Relaxed point defects in TiW3 (Immm)

Each is one defect in a periodic cell, named by the atoms that it adds and removes. Nearby atoms may have rearranged, and its site needn't be the most stable one. Unless it was free, the lattice is the bulk crystal's, which may come from another functional.

One interstitial H atom (HTi8W24), relaxed in r2SCAN with the lattice free:
33
Lattice="-12.6822 0 0 19.0233 4.4615 0.0025 -19.0233 -0.0051 -9.0029" pbc="T T T"
H -26.948 0.517 -8.431
W -15.863 2.238 -6.799
W -12.667 2.238 -6.799
W -9.511 2.222 -6.809
W -6.337 2.222 -6.809
W -23.775 -0.004 -6.7
W -17.438 -0.004 -6.7
W 4.758 4.448 -6.664
W -1.583 4.456 -6.698
Ti -11.09 2.227 -4.503
Ti -7.924 2.229 -4.502
Ti -4.758 2.227 -4.503
Ti -1.583 2.226 -4.504
W -3.168 4.458 -4.504
W 0.001 4.458 -4.504
W 3.172 4.457 -4.495
W 6.344 4.457 -4.495
W 1.593 4.456 -2.311
W 4.758 4.458 -2.298
W 7.923 4.456 -2.311
W 11.099 4.456 -2.317
W -6.339 2.227 -2.201
W -3.17 2.224 -2.2
W 0.004 2.224 -2.2
W 3.172 2.227 -2.201
Ti -3.164 0.006 -0.002
Ti -0.002 0.006 -0.002
W -1.583 2.221 -0.006
W 1.592 2.224 -0.003
W 7.923 2.224 -0.003
W 4.758 2.256 -0.015
Ti 9.461 4.435 -0.026
Ti 12.737 4.435 -0.026
